Relaxed structures from a DFT study of an As dangling bond (backed by two Ga and one As) near the interface of Al2O3 on As-terminated GaAs(001)

They can include metastable forms and reference structures, such as a clean host or a free molecule. Learned potentials proposed many of the starting structures, and made any amorphous part.

A reaction's end (Al56As56Ga48H5O78, charge +1), relaxed in r2SCAN:
243
Lattice="11.3358 0 0 0 11.3358 0 -0.0883 -0.3394 31.3893" pbc="T T T"
As 9.626 3.468 0.045
As 3.634 3.519 0.273
As 1.115 6.525 0.269
As 7.548 7.317 0.309
As 0.873 0.408 0.381
H 0.051 5.47 0.524
As 10.331 10.026 0.558
As 4.859 10.159 0.74
As 6.57 0.593 0.919
Ga 8.583 5.287 1.394
Ga 11.167 2.525 1.621
Ga 2.708 5.274 1.689
Ga 5.386 2.681 1.754
Ga 0.042 8.074 1.809
Ga 5.902 8.186 1.875
Ga 2.761 11.027 1.885
Ga 8.581 10.945 2.079
As 7.078 3.98 2.999
As 4.241 6.745 3.041
As 9.845 6.685 3.118
As 1.321 3.856 3.151
As 1.446 9.49 3.247
As 4.129 1.172 3.283
As 9.942 1.169 3.291
As 7.148 9.544 3.449
Ga 5.655 5.335 4.488
Ga 8.416 2.58 4.568
Ga 11.277 5.303 4.551
Ga 2.875 8.078 4.608
Ga 0.009 10.978 4.625
Ga 2.717 2.551 4.677
Ga 8.554 8.049 4.71
Ga 5.61 11.045 4.655
As 7.057 1.127 6.019
As 9.86 3.934 6.02
As 4.232 3.959 5.99
As 1.401 6.691 5.992
As 7.033 6.689 6.038
As 4.22 9.568 6.028
As 9.943 9.555 6.047
As 1.379 1.062 6.073
Ga 5.627 2.532 7.418
Ga 11.271 2.49 7.431
Ga 2.817 5.328 7.443
Ga 0.026 8.134 7.426
Ga 5.65 8.163 7.43
Ga 8.484 11 7.411
Ga 8.46 5.312 7.461
Ga 2.813 10.982 7.463
As 4.242 1.092 8.845
As 1.382 3.895 8.841
As 9.905 6.746 8.836
As 7.071 9.583 8.84
As 9.879 1.072 8.862
As 7.045 3.903 8.871
As 4.226 6.763 8.858
As 1.403 9.547 8.867
Ga 11.302 5.318 10.249
Ga 8.491 8.157 10.248
Ga 11.301 10.961 10.247
Ga 2.806 2.489 10.258
Ga 8.459 2.485 10.276
Ga 5.653 5.356 10.257
Ga 2.818 8.159 10.295
Ga 5.671 11.022 10.256
As 1.391 1.036 11.644
As 7.09 1.067 11.725
As 4.234 3.946 11.654
As 9.843 3.949 11.678
As 1.389 6.709 11.686
As 7.086 6.747 11.694
As 4.245 9.613 11.667
As 9.873 9.565 11.691
Ga 11.25 2.452 12.966
Ga 5.675 2.565 13.049
Ga 5.692 8.222 13.047
Ga 2.825 5.32 13.113
Ga 11.272 8.106 13.061
Ga 2.834 11.012 13.103
Ga 8.454 5.339 13.187
Ga 8.492 10.964 13.169
As 4.263 1.191 14.447
As 1.397 3.75 14.377
As 1.387 9.499 14.433
As 9.977 1.062 14.498
As 4.303 6.814 14.476
As 7.018 3.909 14.625
As 9.894 6.769 14.616
As 7.039 9.542 14.596
Ga 0.031 5.175 15.742
Ga 8.418 2.315 15.92
Ga 2.861 8.21 15.882
Ga 0.129 10.96 15.899
Ga 5.658 11.139 15.87
Ga 2.817 2.489 15.962
Ga 5.481 5.308 16.009
Ga 8.544 8.258 16.119
As 1.965 6.098 17.004
As 9.879 3.856 17.175
As 3.719 10.213 17.155
As 9.591 10.165 17.158
As 1.873 0.612 17.377
As 3.702 4.338 17.43
As 7.019 1.039 17.517
As 7.02 6.73 17.51
H 5.931 2.141 17.641
H 10.766 3.005 18.057
H 1.39 6.29 18.391
Al 8.617 5.303 18.672
Al 10.027 9.842 19.435
Al 4.242 10.269 19.517
O 9.744 6.111 19.728
Al 6.382 7.415 19.75
O 10.89 8.329 19.972
O 5.058 8.737 20.032
O 5.327 0.296 20.101
O 8.214 4.305 20.148
O 8.39 10.126 20.13
O 2.226 7.484 20.234
O 2.57 10.312 20.177
O 2.724 1.981 20.273
Al 7.263 0.114 20.361
Al 1.474 0.565 20.43
O 5.481 3.253 20.428
Al 1.184 9.071 20.405
O 0.06 10.654 20.418
O 5.122 6.263 20.46
O 8.254 1.593 20.571
Al 4.443 1.799 20.589
O 0.244 1.965 20.587
O 0.353 4.62 20.611
Al 3.93 7.555 20.721
Al 7.243 3.059 20.832
O 2.842 4.676 20.818
Al 1.546 5.904 20.802
O 7.747 7.735 20.813
Al 1.537 3.26 20.964
Al 9.897 4.759 20.97
Al 9.602 7.428 20.957
Al 4.593 4.702 21.152
Al 9.984 1.653 21.309
Al 7.866 9.221 21.902
O 9.694 3.265 22.086
O 9.74 6.056 22.204
O 9.607 8.905 22.168
O 1.063 9.049 22.18
O 7.212 10.913 22.154
O 1.765 0.627 22.293
O 4.396 1.704 22.356
Al 10.939 10.123 22.418
O 10.148 0.401 22.512
O 1.314 6.358 22.517
O 3.752 7.715 22.454
O 7.012 2.903 22.605
O 1.469 3.44 22.896
O 4.854 4.538 22.863
O 4.161 10.251 22.91
Al 3.403 0.388 23.031
Al 2.061 7.901 23.041
O 6.67 8.517 23.179
Al 4.927 8.811 23.282
Al 8.569 3.058 23.445
Al 5.45 2.599 23.465
Al 1.341 1.796 23.598
Al 1.303 5.056 23.726
Al 7.517 0.22 23.79
Al 9.532 5.935 23.936
O 11.22 10.341 24.211
O 8.641 1.543 24.254
O 6.012 0.942 24.379
O 8.484 4.51 24.382
O 2.742 1.123 24.508
O 8.744 7.398 24.467
Al 10.053 0.408 24.576
O -0.037 1.807 24.636
Al 4.601 5.06 24.601
O 2.759 5.612 24.594
O 8.664 10.407 24.58
O 11.098 5.371 24.671
O 2.056 8.484 24.69
Al 6.728 7.665 24.839
O 4.916 8.241 24.949
O 4.94 3.319 24.958
O 6.281 5.933 25.033
Al 9.11 8.881 25.37
Al 0.779 9.519 25.428
Al 3.48 9.006 25.832
Al 7.493 4.893 25.856
O 4.254 10.598 25.945
Al 5.612 0.369 26.017
Al 2.859 0.549 26.203
O 7.558 8.52 26.279
O 10.725 8.743 26.308
Al -0.02 1.986 26.427
Al 2.736 6.034 26.392
O 1.922 10.343 26.418
O 10.304 0.504 26.515
O 4.153 5.042 26.494
Al 10.822 5.129 26.518
O 8.983 5.631 26.613
Al 4.726 3.386 26.738
O 4.46 1.516 26.85
O 1.714 1.879 26.824
O 6.998 0.06 26.936
O 10.602 3.47 26.975
O 6.552 3.827 26.971
O 1.146 5.607 26.974
O 3.169 7.681 26.983
Al 7.697 8.398 28.006
Al 11.11 8.673 28.131
Al 10.328 0.303 28.289
O 3.749 3.153 28.431
Al 8.83 5.664 28.396
O 7.408 6.731 28.494
Al 1.742 2.369 28.573
O 10.552 5.524 28.646
O 9.396 8.593 28.631
Al 6.944 0.134 28.656
O 11.205 1.767 28.709
Al 6.817 3.569 28.747
O 1.044 7.617 28.696
O 0.194 10.332 28.674
Al 4.446 1.396 28.762
Al 2.964 7.706 28.778
O 8.486 4.026 28.881
Al 1.051 5.737 28.917
O 5.141 -0.242 28.991
O 6.237 1.929 29
O 8.801 0.003 29.126
O 2.663 0.887 29.07
Al 10.537 3.53 29.066
O 2.915 5.894 29.086
O 1.057 3.894 29.152
O 7.097 9.532 29.238
O 4.842 7.786 29.301
O 5.664 4.853 29.406
O 2.948 9.429 29.383
Al 3.907 4.487 29.645
Al 1.753 10.742 29.562
Al 4.766 9.545 29.743
Al 6.103 6.564 29.752
Al 8.79 9.716 29.978
H 6.859 0.419 30.851

A reaction's end (Al56As56Ga48H5O78, charge +1), relaxed in r2SCAN:
243
Lattice="11.3358 0 0 0 11.3358 0 -0.0883 -0.3394 31.3893" pbc="T T T"
As 10.121 4.006 0.203
As 3.601 3.555 0.27
As 1.16 6.579 0.291
As 7.495 7.328 0.338
As 0.852 0.401 0.385
H 11.291 5.268 0.373
As 10.3 10.022 0.563
As 4.82 10.151 0.732
As 6.524 0.58 0.932
Ga 8.486 5.399 1.559
Ga 11.257 2.482 1.724
Ga 2.69 5.294 1.712
Ga 5.327 2.673 1.756
Ga 0.03 8.059 1.824
Ga 5.853 8.194 1.903
Ga 2.735 11.017 1.906
Ga 8.543 10.927 2.088
As 7.036 3.952 3.028
As 4.211 6.752 3.087
As 1.345 3.87 3.225
As 9.84 6.717 3.201
As 4.105 1.164 3.31
As 9.893 1.171 3.301
As 1.42 9.486 3.274
As 7.117 9.541 3.477
Ga 5.631 5.344 4.532
Ga 8.394 2.585 4.622
Ga 11.261 5.295 4.621
Ga 2.725 2.543 4.742
Ga 2.845 8.079 4.659
Ga -0.012 10.984 4.652
Ga 5.59 11.044 4.697
Ga 8.527 8.078 4.777
As 4.234 3.956 6.039
As 1.384 6.689 6.047
As 1.358 1.058 6.107
As 7.039 1.121 6.062
As 9.839 3.926 6.071
As 7.016 6.686 6.077
As 4.199 9.565 6.069
As 9.929 9.572 6.094
Ga 5.617 2.527 7.483
Ga 11.255 2.478 7.49
Ga 2.804 5.316 7.503
Ga 8.436 5.309 7.521
Ga 0 8.134 7.488
Ga 5.625 8.153 7.484
Ga 2.787 10.974 7.516
Ga 8.468 11 7.476
As 4.221 1.081 8.886
As 9.87 1.062 8.918
As 1.372 3.877 8.89
As 7.032 3.896 8.928
As 4.213 6.747 8.909
As 9.882 6.736 8.888
As 1.385 9.541 8.919
As 7.054 9.567 8.883
Ga 2.791 2.47 10.333
Ga 8.453 2.478 10.34
Ga 5.631 5.339 10.338
Ga 11.285 5.305 10.31
Ga 8.459 8.138 10.319
Ga 5.65 11.007 10.306
Ga 11.288 10.952 10.328
Ga 2.793 8.14 10.355
As 1.387 1.015 11.724
As 4.205 3.928 11.719
As 9.845 3.925 11.738
As 1.374 6.686 11.738
As 9.859 9.538 11.744
As 4.235 9.586 11.704
As 7.071 1.054 11.755
As 7.072 6.719 11.767
Ga 5.67 2.549 13.11
Ga 11.273 2.464 13.072
Ga 11.24 8.071 13.144
Ga 5.639 8.176 13.122
Ga 2.784 5.296 13.209
Ga 2.83 10.958 13.179
Ga 8.478 10.956 13.209
Ga 8.459 5.31 13.273
As 9.924 1.071 14.54
As 4.253 1.163 14.482
As 1.351 3.79 14.512
As 4.228 6.802 14.546
As 1.409 9.404 14.493
As 7.012 9.541 14.608
As 7.015 3.878 14.671
As 9.942 6.679 14.701
Ga 0.171 11.007 15.843
Ga 5.619 11.096 15.922
Ga 2.835 2.496 15.999
Ga 5.46 5.293 16.011
Ga 8.508 2.426 16.06
Ga 0.019 5.111 16.09
Ga 2.699 7.985 16.092
Ga 8.474 8.159 16.074
As 9.816 9.878 17.095
As 3.678 10.133 17.146
As 1.874 0.586 17.375
As 7.078 0.955 17.506
As 10.045 3.595 17.485
As 3.748 4.317 17.451
As 1.87 6.049 17.519
As 7.008 6.695 17.484
H 6.032 2.053 17.755
H 0.984 3.317 18.641
Al 8.661 5.228 18.573
H 1.739 3.311 18.652
Al 10.059 9.853 19.429
Al 4.254 10.27 19.486
O 9.722 6.135 19.643
Al 6.397 7.412 19.711
O 10.921 8.339 19.954
O 5.097 8.755 20.024
O 5.34 0.293 20.066
O 8.161 4.369 20.14
O 8.434 10.159 20.08
O 2.286 7.594 20.206
O 2.596 10.357 20.179
Al 7.276 0.13 20.274
O 2.744 1.957 20.27
Al 1.495 0.575 20.425
O 5.479 3.242 20.4
O 5.138 6.266 20.428
Al 1.223 9.098 20.382
O 0.074 10.666 20.394
O 8.247 1.615 20.536
Al 1.539 5.94 20.461
Al 4.456 1.786 20.56
O 0.261 1.953 20.592
O 0.323 4.64 20.589
O 2.833 4.688 20.703
Al 3.966 7.57 20.702
Al 7.239 3.084 20.796
Al 1.528 3.293 20.835
O 7.754 7.77 20.767
Al 9.881 4.772 20.88
Al 9.604 7.433 20.882
Al 4.569 4.698 21.072
Al 9.984 1.673 21.26
Al 7.878 9.236 21.858
O 9.686 3.281 22.038
O 9.711 6.071 22.123
O 9.614 8.915 22.131
O 7.215 10.919 22.097
O 1.079 9.082 22.159
O 1.764 0.602 22.287
O 4.413 1.681 22.33
O 1.344 6.373 22.329
O 3.794 7.713 22.438
Al 10.947 10.134 22.366
O 10.138 0.411 22.477
O 7.008 2.92 22.575
O 1.496 3.445 22.809
O 4.82 4.518 22.802
Al 2.072 7.88 22.948
Al 3.401 0.391 23.008
O 4.146 10.246 22.988
O 6.692 8.528 23.163
Al 4.946 8.809 23.261
Al 5.444 2.619 23.412
Al 8.569 3.073 23.39
Al 1.356 1.827 23.524
Al 1.32 5.086 23.528
Al 7.513 0.235 23.728
Al 9.527 5.953 23.833
O 8.64 1.562 24.213
O 11.197 10.337 24.173
O 8.503 4.523 24.345
O 6.019 0.946 24.352
O 8.757 7.393 24.448
Al 10.049 0.421 24.489
O 2.749 1.163 24.481
Al 4.583 5.064 24.526
O 11.11 5.38 24.542
O 2.739 5.626 24.499
O 8.652 10.426 24.548
O -0.025 1.817 24.57
O 2.057 8.446 24.631
Al 6.737 7.674 24.811
O 4.981 3.343 24.922
O 4.936 8.248 24.938
O 6.279 5.939 24.994
Al 9.12 8.899 25.317
Al 0.786 9.496 25.347
Al 7.5 4.906 25.799
Al 3.48 9.012 25.775
Al 5.62 0.375 25.98
O 4.254 10.605 25.958
Al 2.858 0.542 26.151
Al -0.002 1.994 26.335
Al 10.831 5.124 26.337
Al 2.697 6.065 26.278
O 7.583 8.514 26.262
O 10.734 8.752 26.268
O 1.915 10.333 26.346
O 4.094 5.042 26.433
O 10.306 0.547 26.49
O 9.012 5.605 26.597
Al 4.725 3.408 26.689
O 4.47 1.536 26.822
O 1.704 1.852 26.817
O 6.993 0.068 26.923
O 10.654 3.492 26.924
O 1.102 5.656 26.905
O 3.153 7.686 26.939
O 6.558 3.866 26.951
Al 7.729 8.398 27.985
Al 11.128 8.707 28.075
Al 10.332 0.347 28.255
O 3.756 3.161 28.414
Al 8.854 5.634 28.374
Al 1.75 2.374 28.548
O 7.454 6.729 28.511
Al 6.946 0.138 28.634
O 9.423 8.627 28.608
O 0.199 10.368 28.649
Al 4.454 1.405 28.72
O 11.178 1.809 28.749
Al 6.827 3.573 28.707
O 10.55 5.511 28.728
O 1.037 7.63 28.667
Al 2.961 7.71 28.733
Al 1.044 5.754 28.832
Al 10.569 3.571 28.931
O 8.524 3.975 28.884
O 5.148 -0.232 28.994
O 6.249 1.938 28.99
O 8.81 0.048 29.119
O 2.668 0.901 29.073
O 1.082 3.916 29.087
O 2.9 5.908 29.072
O 7.128 9.54 29.22
O 4.854 7.796 29.272
O 5.672 4.858 29.389
O 2.942 9.436 29.356
Al 1.755 10.756 29.539
Al 3.902 4.502 29.616
Al 6.109 6.57 29.733
Al 4.752 9.551 29.721
Al 8.82 9.753 29.934
H 6.817 0.401 30.864

A reaction's end (Al56As56Ga48H5O78, charge +1), relaxed in r2SCAN:
243
Lattice="11.3358 0 0 0 11.3358 0 -0.0883 -0.3394 31.3893" pbc="T T T"
As 9.648 3.498 0.062
As 3.631 3.524 0.278
As 1.125 6.536 0.273
As 7.546 7.322 0.308
As 0.876 0.411 0.379
H 0.06 5.481 0.53
As 10.331 10.031 0.559
As 4.862 10.163 0.737
As 6.574 0.597 0.918
Ga 8.585 5.305 1.408
Ga 11.184 2.532 1.627
Ga 5.391 2.69 1.75
Ga 2.717 5.287 1.69
Ga 0.051 8.085 1.811
Ga 5.91 8.197 1.878
Ga 2.769 11.036 1.883
Ga 8.588 10.956 2.08
As 7.085 3.988 3.001
As 4.253 6.757 3.044
As 9.856 6.699 3.126
As 1.333 3.87 3.158
As 1.458 9.502 3.248
As 4.14 1.182 3.283
As 9.952 1.179 3.293
As 7.16 9.555 3.453
Ga 5.671 5.351 4.49
Ga 8.431 2.596 4.571
Ga 11.292 5.317 4.559
Ga 2.892 8.093 4.61
Ga 0.026 10.992 4.627
Ga 2.733 2.566 4.679
Ga 8.57 8.066 4.718
Ga 5.624 11.061 4.66
As 7.074 1.143 6.022
As 9.876 3.947 6.026
As 4.249 3.976 5.989
As 1.419 6.71 5.995
As 7.051 6.705 6.042
As 4.237 9.582 6.032
As 1.396 1.078 6.074
As 9.961 9.572 6.051
Ga 11.292 2.504 7.44
Ga 5.647 2.557 7.419
Ga 2.839 5.348 7.444
Ga 0.05 8.155 7.433
Ga 5.673 8.183 7.438
Ga 8.508 11.021 7.417
Ga 8.483 5.331 7.469
Ga 2.833 11 7.468
As 4.264 1.115 8.839
As 1.407 3.916 8.84
As 9.931 6.767 8.838
As 7.098 9.605 8.844
As 9.901 1.09 8.872
As 7.066 3.923 8.875
As 4.248 6.782 8.859
As 1.423 9.575 8.875
Ga 2.836 2.514 10.261
Ga 8.483 2.508 10.285
Ga -0.006 5.335 10.255
Ga 5.679 5.381 10.267
Ga 2.843 8.18 10.298
Ga 8.525 8.184 10.255
Ga -0.012 10.987 10.274
Ga 5.703 11.058 10.254
As 1.424 1.075 11.656
As 7.115 1.094 11.735
As 4.266 3.961 11.658
As 9.867 3.97 11.681
As 1.415 6.732 11.687
As 7.129 6.764 11.692
As 4.276 9.648 11.651
As 9.902 9.583 11.712
Ga 11.278 2.495 12.997
Ga 5.739 8.267 13.021
Ga 5.719 2.601 13.077
Ga 2.857 5.342 13.111
Ga 11.296 8.109 13.088
Ga 2.876 11.042 13.099
Ga 8.486 5.353 13.208
Ga 8.527 11.001 13.186
As 1.396 3.83 14.401
As 4.358 6.848 14.417
As 1.431 9.518 14.415
As 9.986 1.114 14.519
As 4.29 1.223 14.454
As 9.944 6.75 14.648
As 7.064 9.58 14.595
As 7.081 3.917 14.658
Ga 2.921 8.243 15.847
Ga 5.696 -0.155 15.887
Ga 2.78 2.47 15.945
Ga 11.264 5.097 15.93
Ga 0.168 11.012 15.856
Ga 5.597 5.404 15.981
Ga 8.575 2.454 16.057
Ga 8.552 8.244 16.092
As 2.07 6.098 16.824
As 9.71 10.075 17.135
As 3.75 10.235 17.14
As 3.712 4.427 17.272
As 1.886 0.626 17.377
As 7.096 1.04 17.515
As 10.171 3.606 17.489
As 7.097 6.715 17.516
H 6.032 2.143 17.722
Al 8.7 5.179 18.603
H 0.878 6.208 18.823
H 0.182 6.218 19.158
Al 10.023 9.827 19.443
Al 4.233 10.248 19.511
O 9.723 6.082 19.727
Al 6.371 7.382 19.736
O 10.864 8.311 19.993
O 5.049 8.714 20.019
O 5.314 0.277 20.09
O 8.169 4.304 20.147
O 8.389 10.117 20.113
O 2.228 7.497 20.217
O 2.56 10.31 20.169
Al 7.251 0.099 20.336
O 2.701 1.96 20.28
O 5.44 3.233 20.417
O 5.102 6.234 20.436
Al 1.18 9.056 20.402
O 0.054 10.632 20.414
Al 1.46 0.548 20.462
O 8.22 1.582 20.577
Al 4.42 1.77 20.587
O 0.233 1.926 20.632
O 0.294 4.564 20.726
O 2.791 4.671 20.747
Al 1.47 5.899 20.71
Al 3.917 7.532 20.71
Al 7.207 3.051 20.825
O 7.722 7.727 20.805
Al 1.504 3.241 20.974
Al 9.845 4.719 20.98
Al 9.563 7.403 20.958
Al 4.539 4.683 21.128
Al 9.955 1.634 21.311
Al 7.844 9.203 21.899
O 9.647 3.234 22.097
O 7.189 10.889 22.139
O 9.678 6.034 22.199
O 9.58 8.881 22.173
O 1.052 9.037 22.178
O 1.755 0.589 22.312
O 4.379 1.669 22.353
O 3.748 7.686 22.446
Al 10.917 10.094 22.414
O 10.115 0.368 22.509
O 1.298 6.348 22.466
O 6.972 2.895 22.602
O 4.794 4.518 22.843
O 1.491 3.413 22.907
O 4.143 10.219 22.927
Al 3.393 0.359 23.041
Al 2.05 7.873 23.021
O 6.658 8.495 23.18
Al 4.914 8.778 23.277
Al 8.526 3.036 23.446
Al 5.419 2.577 23.458
Al 1.339 1.776 23.601
Al 1.287 5.048 23.676
Al 7.491 0.195 23.776
Al 9.502 5.914 23.926
O 8.611 1.52 24.25
O 11.19 10.312 24.209
O 5.988 0.916 24.374
O 8.461 4.487 24.389
O 2.738 1.105 24.516
O 8.723 7.375 24.476
Al 10.028 0.387 24.557
O -0.054 1.78 24.622
Al 4.57 5.045 24.581
O 11.08 5.351 24.641
O 2.729 5.614 24.571
O 8.637 10.387 24.577
O 2.041 8.46 24.676
Al 6.713 7.648 24.84
O 4.933 3.31 24.95
O 4.902 8.222 24.95
O 6.258 5.916 25.026
Al 9.094 8.865 25.366
Al 0.763 9.492 25.415
Al 3.464 8.989 25.822
Al 7.471 4.881 25.853
Al 5.597 0.351 26.015
O 4.239 10.577 25.963
Al 2.844 0.525 26.206
O 7.543 8.504 26.282
O 10.71 8.725 26.306
Al -0.037 1.968 26.405
Al 2.704 6.029 26.366
O 1.902 10.32 26.407
O 10.284 0.496 26.515
O 4.112 5.023 26.474
Al 10.807 5.107 26.477
O 8.976 5.609 26.613
Al 4.706 3.376 26.728
O 4.446 1.505 26.846
O 1.692 1.854 26.825
O 6.983 0.051 26.937
O 10.601 3.456 26.968
O 6.529 3.822 26.973
O 1.115 5.607 26.962
O 3.149 7.667 26.976
Al 7.689 8.385 28.008
Al 11.098 8.667 28.126
Al 10.314 0.298 28.288
O 3.743 3.143 28.428
Al 8.823 5.643 28.395
O 7.405 6.716 28.498
Al 1.717 2.351 28.569
O 9.386 8.588 28.634
Al 6.932 0.126 28.654
O 11.186 1.76 28.727
Al 6.8 3.558 28.743
O 10.537 5.501 28.679
O 1.029 7.607 28.694
O 0.182 10.326 28.674
Al 4.434 1.387 28.754
Al 2.951 7.693 28.771
O 8.474 4.003 28.88
Al 1.035 5.728 28.902
O 5.13 -0.25 28.994
O 6.226 1.918 29.002
O 8.787 -0.005 29.13
O 2.651 0.877 29.068
Al 10.531 3.528 29.058
O 1.053 3.885 29.145
O 2.898 5.884 29.081
O 7.084 9.519 29.24
O 4.833 7.773 29.301
O 5.652 4.846 29.41
O 2.939 9.416 29.383
Al 3.892 4.48 29.637
Al 1.745 10.73 29.557
Al 4.76 9.534 29.737
Al 6.095 6.554 29.753
Al 8.779 9.708 29.978
H 6.861 0.423 30.851

A reaction's end (Al56As56Ga48H5O78, charge +1), relaxed in HSE06:
243
Lattice="11.3358 0 0 0 11.3358 0 -0.0883 -0.3394 31.3893" pbc="T T T"
As 9.621 3.466 0.025
As 3.622 3.512 0.262
As 1.099 6.504 0.253
As 7.56 7.34 0.298
As 0.863 0.401 0.375
H 0.037 5.452 0.525
As 10.336 10.035 0.552
As 4.86 10.161 0.74
As 6.56 0.584 0.915
Ga 8.588 5.295 1.374
Ga 11.167 2.535 1.606
Ga 5.384 2.685 1.741
Ga 2.708 5.277 1.676
Ga 0.039 8.072 1.788
Ga 5.903 8.182 1.867
Ga 2.756 11.026 1.877
Ga 8.579 10.945 2.072
As 7.081 3.985 2.98
As 4.239 6.745 3.03
As 1.32 3.858 3.14
As 9.843 6.686 3.105
As 1.441 9.488 3.233
As 4.128 1.173 3.268
As 9.944 1.173 3.278
As 7.144 9.545 3.442
Ga 5.655 5.335 4.476
Ga 11.274 5.303 4.543
Ga 8.415 2.584 4.556
Ga 2.874 8.08 4.6
Ga 0.006 10.979 4.612
Ga 5.606 11.048 4.646
Ga 2.713 2.549 4.667
Ga 8.553 8.049 4.701
As 7.055 1.131 6.009
As 9.856 3.935 6.016
As 4.23 3.96 5.977
As 1.398 6.692 5.983
As 7.03 6.69 6.032
As 4.217 9.571 6.023
As 9.94 9.557 6.038
As 1.374 1.061 6.066
Ga 5.625 2.537 7.408
Ga 11.267 2.489 7.429
Ga 2.816 5.328 7.432
Ga 0.024 8.136 7.419
Ga 5.649 8.167 7.426
Ga 8.482 11.004 7.403
Ga 8.457 5.315 7.461
Ga 2.809 10.984 7.461
As 4.239 1.099 8.839
As 1.382 3.898 8.836
As 9.905 6.752 8.835
As 7.071 9.589 8.838
As 9.874 1.072 8.864
As 7.037 3.906 8.871
As 4.222 6.762 8.851
As 1.397 9.55 8.866
Ga 11.302 5.319 10.245
Ga 2.805 2.494 10.258
Ga 8.452 2.489 10.275
Ga 5.647 5.363 10.261
Ga 2.812 8.156 10.287
Ga 8.494 8.167 10.25
Ga 5.672 11.036 10.25
Ga 11.292 10.957 10.255
As 1.387 1.042 11.643
As 4.242 9.616 11.648
As 7.084 1.075 11.735
As 4.228 3.95 11.667
As 9.84 3.954 11.672
As 1.385 6.711 11.693
As 7.091 6.751 11.693
As 9.868 9.568 11.713
Ga 11.232 2.445 12.964
Ga 5.704 8.247 13.026
Ga 5.684 2.588 13.066
Ga 2.81 5.317 13.123
Ga 11.262 8.09 13.082
Ga 2.829 11.002 13.084
Ga 8.46 5.345 13.19
Ga 8.492 10.987 13.191
As 4.269 1.169 14.432
As 1.323 3.79 14.396
As 1.38 9.507 14.43
As 9.953 1.097 14.528
As 4.309 6.842 14.458
As 7.071 3.891 14.646
As 9.893 6.747 14.646
As 7.033 9.554 14.604
Ga 2.656 2.328 15.853
Ga 11.166 5.03 15.882
Ga 5.676 5.456 15.939
Ga 2.872 8.237 15.869
Ga 0.091 10.959 15.886
Ga 5.672 11.155 15.897
Ga 8.54 2.426 16.081
Ga 8.554 8.265 16.106
As 1.874 6.142 16.924
As 3.644 4.404 16.987
As 3.707 10.227 17.155
As 9.547 10.196 17.16
As 1.841 0.576 17.397
As 7.029 1.049 17.543
As 10.139 3.579 17.508
As 7.104 6.715 17.539
H 5.934 2.141 17.691
H 1.648 6.253 18.409
H 3.777 4.288 18.483
Al 8.722 5.19 18.615
Al 10.018 9.845 19.435
Al 4.228 10.261 19.52
O 9.744 6.099 19.72
Al 6.374 7.393 19.751
O 10.876 8.331 19.957
O 5.04 8.716 20.01
O 5.305 0.284 20.111
O 8.384 10.126 20.128
O 8.188 4.325 20.163
O 2.208 7.464 20.246
O 2.553 10.298 20.177
Al 7.26 0.119 20.336
O 2.722 1.974 20.282
O 5.463 3.25 20.438
Al 1.164 9.062 20.41
O 0.055 10.647 20.426
Al 1.471 0.555 20.47
O 5.099 6.247 20.451
O 8.246 1.594 20.581
Al 4.437 1.785 20.613
O 0.255 1.949 20.636
O 0.358 4.618 20.652
Al 3.916 7.548 20.718
Al 7.241 3.064 20.834
O 2.849 4.664 20.806
Al 1.547 5.889 20.842
O 7.732 7.737 20.804
Al 9.585 7.415 20.937
Al 1.524 3.247 20.983
Al 9.886 4.753 20.959
Al 4.593 4.697 21.188
Al 9.977 1.652 21.314
Al 7.862 9.223 21.886
O 9.683 3.262 22.083
O 7.207 10.909 22.143
O 9.735 6.053 22.198
O 9.596 8.895 22.153
O 1.046 9.035 22.182
O 1.781 0.616 22.314
O 4.397 1.701 22.375
O 3.754 7.72 22.449
Al 10.92 10.11 22.415
O 10.141 0.391 22.512
O 1.334 6.353 22.546
O 7.003 2.904 22.607
O 1.482 3.435 22.914
O 4.85 4.541 22.887
O 4.155 10.242 22.923
Al 2.066 7.908 23.042
Al 3.414 0.383 23.055
O 6.672 8.514 23.177
Al 4.932 8.808 23.284
Al 8.562 3.058 23.439
Al 5.457 2.587 23.481
Al 1.349 1.79 23.607
Al 1.309 5.049 23.748
Al 7.522 0.216 23.774
Al 9.532 5.929 23.928
O 8.642 1.542 24.242
O 11.208 10.326 24.207
O 6.019 0.931 24.378
O 8.48 4.507 24.38
O 2.747 1.124 24.519
O 8.751 7.393 24.469
Al 10.051 0.404 24.567
O -0.032 1.792 24.639
Al 4.605 5.053 24.624
O 2.762 5.596 24.616
O 8.664 10.407 24.576
O 11.094 5.359 24.673
O 2.06 8.489 24.686
Al 6.736 7.664 24.836
O 4.923 8.243 24.949
O 4.959 3.315 24.969
O 6.284 5.935 25.041
Al 9.117 8.882 25.361
Al 0.779 9.519 25.424
Al 3.481 9.004 25.827
Al 7.495 4.893 25.856
O 4.251 10.595 25.946
Al 5.611 0.363 26.016
Al 2.862 0.542 26.209
O 7.57 8.518 26.274
O 10.729 8.745 26.305
Al -0.018 1.973 26.429
Al 2.739 6.023 26.409
O 1.924 10.338 26.412
O 10.304 0.501 26.517
O 4.158 5.033 26.5
Al 10.822 5.117 26.517
O 8.989 5.616 26.612
Al 4.737 3.38 26.746
O 4.461 1.509 26.849
O 1.714 1.866 26.829
O 6.991 0.055 26.935
O 10.613 3.46 26.981
O 6.556 3.831 26.975
O 1.142 5.604 26.973
O 3.171 7.678 26.977
Al 7.71 8.395 28
Al 11.114 8.673 28.126
Al 10.329 0.298 28.289
O 3.77 3.149 28.426
Al 8.83 5.651 28.392
O 7.418 6.73 28.488
Al 1.735 2.355 28.573
O 10.552 5.51 28.644
O 9.403 8.592 28.628
Al 6.944 0.128 28.65
O 11.211 1.759 28.71
Al 6.812 3.57 28.748
O 1.044 7.614 28.692
O 0.197 10.329 28.672
Al 4.452 1.394 28.758
Al 2.963 7.705 28.771
O 8.477 4.026 28.886
Al 1.05 5.734 28.911
O 5.144 -0.243 28.997
O 6.239 1.926 28.996
O 8.802 -0.001 29.121
O 2.668 0.885 29.07
Al 10.551 3.529 29.06
O 1.067 3.887 29.144
O 2.915 5.893 29.072
O 7.104 9.529 29.225
O 4.84 7.787 29.302
O 5.665 4.86 29.414
O 2.946 9.425 29.383
Al 3.908 4.487 29.637
Al 1.755 10.741 29.558
Al 6.109 6.572 29.746
Al 4.762 9.544 29.742
Al 8.791 9.713 29.97
H 6.844 0.415 30.848
